Relaxed structures: Cmcm MgTi2O5(001) on Cmcm Al2TiO5(010)

2 cells of MgTi2O5(001) on 1 of Al2TiO5(010), with [100] along [100]; the film is strained by −0.7% and −3.8% in the plane and +2.1% along its normal. The learned potential PET-MAD placed the film on the substrate, for up to three pairs of terminations. DFT then relaxed up to 6 Å on each side of the interface, with the rest of the substrate held and the rest of the film rigid, and the same atoms of each slab alone.

The interface (16 Al, 8 Mg, 80 O and 24 Ti atoms), relaxed in r2SCAN+rVV10:
128
Lattice="3.5901 0 0 0 9.6411 0 0 0 51.84" pbc="T T F"
O 3.589 0.972 6.745
O 3.586 3.851 6.742
Ti 3.589 2.413 7.766
Al 3.589 5.256 7.819
Al 0 9.207 7.822
O 1.794 5.519 8.012
O 1.795 8.951 8.017
O 3.589 7.234 8.467
O 1.794 2.412 8.704
O 3.589 0.617 9.329
O 3.589 4.205 9.326
Ti 1.794 7.231 9.287
Al 1.793 0.648 9.698
Al 1.793 4.171 9.698
O 1.794 5.931 10.559
O 1.793 8.529 10.561
O 1.794 1.138 11.433
O 1.794 3.681 11.432
Al 1.795 5.361 12.307
Al 1.795 9.101 12.307
Ti 1.795 2.41 12.723
O 0 5.46 12.744
O 0 9.002 12.744
O 1.795 7.231 13.186
O 0 2.41 13.473
O 1.795 0.639 13.915
O 1.795 4.182 13.915
Ti 0 7.231 13.936
Al 0 0.54 14.351
Al 0 4.28 14.351
O 0 5.948 15.246
O 0 8.514 15.246
O 0 1.127 16.076
O 0 3.693 16.076
Al 0 5.361 16.971
Al 0 9.101 16.971
Ti 0 2.41 17.387
O 1.795 5.46 17.408
O 1.795 9.002 17.408
O 0 7.231 17.849
O 1.795 2.41 18.137
O 0 0.639 18.578
O 0 4.182 18.578
Ti 1.795 7.231 18.599
Al 1.795 0.54 19.015
Al 1.795 4.28 19.015
O 1.795 5.958 19.92
O 1.795 8.518 19.877
O 1.795 1.133 20.751
O 1.795 3.719 20.768
Al 1.796 9.07 21.571
Al 1.796 5.371 21.677
O 0.001 9.039 21.951
Ti 1.796 2.435 22.055
O 0.001 5.463 22.137
O 1.796 7.274 22.48
O 0.001 2.284 22.744
O 1.796 0.677 23.308
Ti 0.001 7.247 23.257
O 1.796 4.161 23.372
Al 0.001 0.485 23.451
Al 0.001 4.366 23.969
O 0.001 8.644 24.441
O 0.001 6.075 24.65
O 0.001 3.328 25.453
Mg 0.001 7.545 26.111
Mg 1.796 2.865 26.159
O 1.796 8.282 26.523
O 1.797 1.431 27.53
O 0.001 6.303 27.658
O 1.796 4.087 27.797
Ti 1.797 9.278 27.983
Ti 0.001 4.617 28.207
O 0.001 8.871 28.389
O 0.002 2.832 29.295
Ti 1.797 2.19 29.395
Ti 0.002 7.17 29.464
O 1.797 7.609 29.483
O 0.002 5.326 29.903
O 1.797 0.569 29.953
O 1.797 3.042 31.277
Mg 0.002 3.92 31.318
O 0.002 7.877 31.326
Mg 1.797 8.779 31.313
O 1.797 0.534 32.697
O 0.002 5.355 32.697
Ti 1.798 2.255 33.151
O 0.002 2.813 33.204
Ti 0.003 7.075 33.151
O 1.797 7.634 33.204
O 1.797 3.984 34.49
Ti 0.001 4.541 34.546
O 0.001 8.805 34.49
Ti 1.796 9.362 34.546
O 1.796 1.443 34.995
O 0.001 6.263 34.995
Mg 1.796 2.84 36.392
O 0.002 3.73 36.391
Mg 0.001 7.661 36.392
O 1.797 8.551 36.391
O 1.797 1.441 37.788
O 0.002 6.262 37.788
Ti 0 4.54 38.236
Ti 1.795 9.361 38.236
O 1.797 3.983 38.293
O 0.001 8.804 38.293
Ti 1.797 2.253 39.633
O 0.002 2.812 39.578
Ti 0.002 7.074 39.633
O 1.797 7.633 39.578
O 1.798 0.532 40.086
O 0.003 5.353 40.086
Mg 0.002 3.922 41.44
Mg 1.798 8.743 41.44
O 1.797 3.045 41.49
O 0.002 7.865 41.49
O 1.798 0.542 42.843
O 0.003 5.363 42.843
Ti 1.798 2.303 43.439
O 0.002 2.839 43.365
Ti 0.003 7.124 43.439
O 1.797 7.66 43.365
Ti 0.001 4.579 44.529
Ti 1.796 9.4 44.529
O 1.797 4 44.773
O 0.002 8.821 44.773
O 1.797 1.415 45.126
O 0.002 6.236 45.126

The strained slab of Cmcm MgTi2O5(001) alone (8 Mg, 40 O and 16 Ti atoms), relaxed in r2SCAN+rVV10:
64
Lattice="3.5901 0 0 0 9.6411 0 0 0 32" pbc="T T F"
O 0.003 3.681 6.581
O 1.798 8.502 6.581
Mg 1.798 2.996 6.716
Mg 0.003 7.816 6.716
O 1.798 1.462 7.867
O 0.003 6.283 7.866
Ti 0.003 4.548 8.317
Ti 1.798 9.369 8.317
O 1.798 4.028 8.478
O 0.003 8.848 8.478
O 0.002 2.803 9.691
O 1.798 7.623 9.691
Ti 1.798 2.256 9.778
Ti 0.003 7.076 9.778
O 1.798 0.536 10.194
O 0.003 5.357 10.194
O 1.798 3.054 11.604
Mg 0.003 3.958 11.589
O 0.003 7.875 11.604
Mg 1.798 8.779 11.589
O 1.798 0.535 12.997
O 0.003 5.356 12.997
Ti 1.798 2.256 13.451
O 0.003 2.814 13.504
Ti 0.003 7.076 13.451
O 1.798 7.635 13.504
O 1.797 3.985 14.79
Ti 0.002 4.542 14.846
O 0.002 8.806 14.79
Ti 1.797 9.363 14.846
O 1.797 1.444 15.295
O 0.002 6.264 15.295
Mg 1.797 2.841 16.692
O 0.003 3.731 16.691
Mg 0.002 7.661 16.692
O 1.798 8.551 16.691
O 1.797 1.442 18.088
O 0.002 6.262 18.088
Ti 0.001 4.541 18.536
Ti 1.796 9.361 18.536
O 1.797 3.984 18.593
O 0.002 8.805 18.593
Ti 1.798 2.254 19.933
O 0.003 2.813 19.878
Ti 0.003 7.075 19.933
O 1.798 7.634 19.878
O 1.799 0.533 20.386
O 0.004 5.354 20.386
Mg 0.003 3.923 21.74
Mg 1.798 8.743 21.74
O 1.798 3.046 21.79
O 0.003 7.866 21.79
O 1.799 0.543 23.143
O 0.004 5.363 23.143
Ti 1.798 2.304 23.738
O 0.003 2.84 23.665
Ti 0.003 7.124 23.738
O 1.798 7.661 23.665
Ti 0.002 4.58 24.829
Ti 1.797 9.401 24.829
O 1.798 4.001 25.073
O 0.002 8.822 25.073
O 1.798 1.416 25.425
O 0.003 6.236 25.425

The interface (16 Al, 8 Mg, 80 O and 24 Ti atoms), relaxed in r2SCAN+rVV10:
128
Lattice="3.5901 0 0 0 9.6411 0 0 0 51.2" pbc="T T F"
O 3.589 0.972 6.647
O 3.586 3.851 6.644
Ti 3.589 2.413 7.668
Al 3.589 5.256 7.721
Al 0 9.207 7.724
O 1.794 5.519 7.914
O 1.795 8.951 7.919
O 3.589 7.234 8.369
O 1.794 2.412 8.605
O 3.589 0.617 9.23
O 3.589 4.205 9.227
Ti 1.794 7.231 9.188
Al 1.793 0.648 9.6
Al 1.793 4.171 9.6
O 1.794 5.931 10.461
O 1.793 8.529 10.463
O 1.794 1.138 11.335
O 1.794 3.681 11.334
Al 1.795 5.361 12.209
Al 1.795 9.101 12.209
Ti 1.795 2.41 12.625
O 0 5.46 12.646
O 0 9.002 12.646
O 1.795 7.231 13.087
O 0 2.41 13.375
O 1.795 0.639 13.816
O 1.795 4.182 13.816
Ti 0 7.231 13.837
Al 0 0.54 14.253
Al 0 4.28 14.253
O 0 5.948 15.148
O 0 8.514 15.148
O 0 1.127 15.978
O 0 3.693 15.978
Al 0 5.361 16.873
Al 0 9.101 16.873
Ti 0 2.41 17.288
O 1.795 5.46 17.309
O 1.795 9.002 17.309
O 0 7.231 17.751
O 1.795 2.41 18.038
O 0 0.639 18.48
O 0 4.182 18.48
Ti 1.795 7.231 18.501
Al 1.795 0.54 18.917
Al 1.795 4.28 18.917
O 1.795 5.944 19.801
O 1.795 8.523 19.785
O 1.795 1.136 20.68
O 1.795 3.681 20.666
Al 1.796 5.354 21.534
Al 1.796 9.091 21.49
O 0.001 9.107 21.894
Ti 1.796 2.422 21.987
O 0.001 5.371 21.959
O 1.796 7.257 22.279
O 0 2.395 22.767
Ti 0.001 7.287 23.047
O 1.795 4.119 23.248
O 1.796 0.704 23.322
Al 0.001 0.514 23.61
Al 0 4.237 23.669
O 0.001 8.477 24.256
O 0.001 5.932 24.37
O 0.001 1.094 25.54
O 0.001 3.847 25.593
O 1.795 8.591 25.86
Ti 1.796 0.649 26.182
Ti 0.001 5.673 26.201
O 1.796 6.077 26.463
O 1.796 2.434 27.26
Ti 0.001 3.077 27.381
O 0.001 7.302 27.584
Ti 1.796 7.841 27.56
O 1.796 0.027 27.975
O 0.001 4.699 27.994
O 0.001 2.273 29.308
Mg 1.796 1.385 29.392
Mg 0.001 6.156 29.391
O 1.796 7.037 29.424
O 0.001 4.758 30.765
O 1.796 9.578 30.765
Ti 0 3.036 31.213
Ti 1.795 7.857 31.213
O 1.796 2.48 31.269
O 0.001 7.3 31.269
Ti 1.797 0.749 32.61
O 0.001 1.308 32.554
Ti 0.002 5.57 32.61
O 1.796 6.129 32.554
O 0.002 3.849 33.062
O 1.798 8.67 33.062
O 1.796 1.559 34.456
Mg 0.002 2.45 34.456
O 0.001 6.38 34.456
Mg 1.797 7.27 34.456
O 0.002 3.851 35.85
O 1.797 8.671 35.85
Ti 1.797 0.751 36.304
Ti 0.002 5.571 36.304
O 0.001 1.309 36.357
O 1.796 6.13 36.357
O 1.796 2.48 37.643
O 0.001 7.301 37.643
Ti 0.001 3.037 37.699
Ti 1.796 7.858 37.699
O 0.001 4.759 38.148
O 1.796 9.58 38.148
Mg 1.796 1.336 39.545
O 0.001 2.226 39.544
Mg 0.001 6.157 39.545
O 1.796 7.047 39.544
O 0.002 4.762 40.949
O 1.797 9.583 40.949
Ti 0 3.046 41.368
Ti 1.795 7.867 41.368
O 1.796 2.502 41.454
O 0.001 7.322 41.454
O 0.002 1.272 42.664
O 1.797 6.093 42.664
Ti 1.797 0.752 42.831
Ti 0.002 5.572 42.831
O 0.001 3.837 43.279
O 1.796 8.658 43.279
Mg 0.002 2.303 44.425
Mg 1.797 7.124 44.425
O 1.798 1.621 44.566
O 0.003 6.441 44.566

The strained slab of Cmcm MgTi2O5(001) alone (8 Mg, 40 O and 16 Ti atoms), relaxed in r2SCAN+rVV10:
64
Lattice="3.5901 0 0 0 9.6411 0 0 0 32" pbc="T T F"
O 0.002 3.813 6.582
O 1.797 8.634 6.582
O 0.002 1.221 6.956
O 1.797 6.041 6.956
Ti 1.797 0.642 7.179
Ti 0.002 5.463 7.179
O 1.797 2.404 8.349
Ti 0.002 2.93 8.271
O 0.002 7.225 8.349
Ti 1.797 7.75 8.271
O 0.002 4.69 8.866
O 1.797 9.51 8.866
O 0.002 2.189 10.218
O 1.797 7.01 10.218
Mg 1.797 1.314 10.266
Mg 0.002 6.134 10.266
O 0.002 4.701 11.621
O 1.797 9.521 11.621
O 1.797 2.422 12.125
Ti 0.001 2.979 12.069
O 0.002 7.243 12.125
Ti 1.796 7.799 12.069
O 0.002 1.251 13.411
O 1.797 6.072 13.411
Ti 1.798 0.692 13.466
Ti 0.003 5.513 13.466
O 0.004 3.792 13.918
O 1.799 8.613 13.918
O 1.797 1.502 15.312
Mg 0.003 2.393 15.313
O 0.002 6.323 15.312
Mg 1.798 7.213 15.313
O 0.003 3.794 16.707
O 1.798 8.614 16.707
Ti 1.798 0.694 17.161
O 0.002 1.252 17.213
Ti 0.003 5.514 17.161
O 1.797 6.073 17.213
O 1.797 2.423 18.499
O 0.002 7.244 18.499
Ti 0.002 2.98 18.555
Ti 1.797 7.801 18.555
O 0.002 4.702 19.004
O 1.797 9.523 19.004
Mg 1.797 1.279 20.402
O 0.002 2.169 20.401
Mg 0.002 6.1 20.402
O 1.797 6.989 20.401
O 0.003 4.705 21.805
O 1.798 9.526 21.805
Ti 0.001 2.989 22.224
Ti 1.796 7.809 22.224
O 1.797 2.445 22.311
O 0.002 7.265 22.311
O 0.003 1.215 23.52
O 1.798 6.036 23.52
Ti 1.798 0.695 23.687
Ti 0.003 5.515 23.687
O 0.002 3.78 24.135
O 1.797 8.601 24.135
Mg 0.003 2.246 25.281
Mg 1.798 7.066 25.281
O 1.799 1.563 25.423
O 0.004 6.384 25.423
